Relaxed surfaces of Ga2Se5 (I4/m)

Miller indices refer to the conventional cell with roughly a = 7.2 Å, c = 6.5 Å. A slab's termination, or an adsorbate's site, needn't be the most stable one. Unless it was free, the lattice is the bulk crystal's, which may come from another functional.

A (110) slab (12 Ga and 30 Se atoms), relaxed in r2SCAN+rVV10:
42
Lattice="6.4248 0 0 0 10.2965 0 0 0 29.3848" pbc="T T F"
Se 0 0.042 7.464
Se 3.212 7.787 7.636
Se 0 2.375 7.776
Se 3.212 4.388 9.307
Ga 1.699 7.639 9.437
Ga 4.726 7.639 9.437
Se 0 5.906 9.51
Se 3.212 0.741 9.582
Ga 1.686 2.631 9.634
Ga 4.739 2.631 9.634
Se 0 9.495 9.674
Se 0 2.596 11.379
Se 3.212 7.69 11.354
Se 0 5.135 12.15
Se 3.212 10.227 12.086
Se 3.212 2.536 12.869
Se 0 7.709 12.869
Se 0 4.395 14.645
Se 0 0.753 14.74
Ga 1.628 2.574 14.692
Ga 4.796 2.574 14.692
Se 3.212 5.905 14.707
Ga 1.612 7.722 14.692
Ga 4.813 7.722 14.692
Se 3.212 9.54 14.678
Se 3.212 2.612 16.516
Se 0 7.735 16.516
Se 0 0.013 17.235
Se 3.212 5.218 17.299
Se 0 2.552 18.005
Se 3.212 7.755 18.03
Se 0 5.95 19.71
Ga 1.686 2.517 19.751
Ga 4.739 2.517 19.751
Se 3.212 4.407 19.803
Ga 1.699 7.806 19.948
Ga 4.726 7.806 19.948
Se 0 9.538 19.875
Se 3.212 0.76 20.078
Se 0 2.773 21.609
Se 3.212 7.658 21.749
Se 0 5.106 21.921

A (110) slab (6 Ga and 15 Se atoms), relaxed in r2SCAN+rVV10 with the first 9 atoms held:
21
Lattice="6.0683 0 0 -2.6671 5.4507 0 0 0 28.6332" pbc="T T F"
Se 3.872 1.371 11.367
Se 1.701 2.725 12.118
Se -0.471 4.08 12.87
Ga 3.034 0 14.692
Se 5.431 0.398 14.707
Se 2.338 2.328 14.678
Ga -1.334 2.725 14.692
Se -0.496 4.096 16.515
Se 0 0 17.267
Se 5.773 0.184 7.226
Se 3.839 1.391 7.701
Se 1.011 3.155 9.395
Ga -1.353 2.774 9.606
Ga 0.315 5.447 9.606
Se -2.077 5.082 9.724
Se 3.927 1.336 17.972
Se -2.054 5.068 19.732
Ga 3.047 0.008 19.864
Ga 4.733 2.71 19.864
Se 1.006 3.159 19.902
Se 3.646 1.511 21.609

A (100) slab (8 Ga and 20 Se atoms), relaxed in r2SCAN+rVV10:
28
Lattice="6.4248 0 0 0 7.2807 0 0 0 27.4596" pbc="T T F"
Se 0 6.04 6.8
Se 3.212 1.334 7.041
Ga 1.572 7.16 8.149
Ga 4.853 7.16 8.149
Se 3.212 3.448 8.533
Se 0 1.212 9.537
Se 3.212 6.021 9.535
Se 3.212 2.353 10.645
Se 0 4.918 10.58
Se 0 7.27 11.732
Ga 1.584 3.707 11.963
Ga 4.841 3.707 11.963
Se 0 2.327 13.167
Se 3.212 4.969 13.179
Se 3.212 1.313 14.293
Se 0 5.952 14.28
Ga 1.628 7.214 15.497
Ga 4.796 7.214 15.497
Se 3.212 3.651 15.727
Se 0 1.288 16.814
Se 3.212 6.003 16.879
Se 3.212 2.428 17.922
Se 0 4.9 17.924
Se 0 0.192 18.926
Ga 1.641 3.762 19.31
Ga 4.784 3.762 19.31
Se 0 2.307 20.419
Se 3.212 4.881 20.66

A (211) slab (8 Ga and 20 Se atoms), relaxed in r2SCAN+rVV10:
28
Lattice="6.0683 0 0 -0.9666 9.6619 0 0 0 24.1053" pbc="T T F"
Se 0.524 1.104 7.094
Se -0.558 6.65 7.491
Se 3.96 3.553 7.591
Se 2.059 4.99 7.838
Ga 2.635 1.662 7.879
Ga 0.162 8.778 8.249
Se 2.632 9.146 8.269
Ga 4.812 6.404 9.729
Se 2.36 6.019 9.987
Se 4.381 0.272 10.608
Se 2.172 2.005 10.561
Se -0.537 8.556 10.635
Se 5.467 4.491 11.064
Ga 3.139 4.067 11.297
Ga 1.228 1.856 12.808
Se 4.969 1.432 13.041
Se 2.195 3.918 13.544
Se -0.014 5.652 13.498
Se 3.938 7.029 13.47
Se 1.041 9.566 14.118
Ga 4.657 9.181 14.377
Se 0.769 6.439 15.836
Ga 3.24 6.807 15.856
Ga 1.732 4.261 16.226
Se 2.309 0.933 16.267
Se 0.408 2.37 16.514
Se 3.959 8.935 16.614
Se 3.844 4.819 17.011

A (310) slab (10 Ga and 25 Se atoms), relaxed in r2SCAN+rVV10 with the first 12 atoms held:
35
Lattice="6.4248 0 0 -3.2124 11.5119 0 0 0 26.3965" pbc="T T F"
Se 0 8.887 11.575
Se 0 5.077 11.724
Se 3.212 0 12.047
Se 3.212 6.435 12.37
Se 3.212 2.625 12.519
Ga -1.606 8.058 13.198
Ga 1.606 8.058 13.198
Se 0 1.98 13.877
Se 3.212 9.682 14.027
Se 0 4.605 14.349
Se 0 11.04 14.672
Se 0 7.23 14.822
Se 3.212 10.822 7.07
Se 0 8.553 8.014
Ga -1.59 10.184 8.637
Ga 1.59 10.184 8.637
Se 3.212 4.38 9.335
Se 3.212 0.381 9.537
Se 0 1.872 9.967
Se 3.212 7.077 10.092
Se 3.212 9.624 10.53
Ga 1.585 3.386 10.808
Ga 4.839 3.386 10.808
Ga 1.587 1.113 15.448
Ga 4.838 1.113 15.448
Se 3.212 2.877 16.142
Se 3.212 6.582 16.219
Se 3.212 9.284 16.424
Se 0 0.308 17.124
Se 0 4.162 17.078
Ga -1.5 5.901 17.816
Ga 1.5 5.901 17.816
Se 3.212 2.603 18.517
Se 0 7.425 18.819
Se 3.212 4.805 19.337
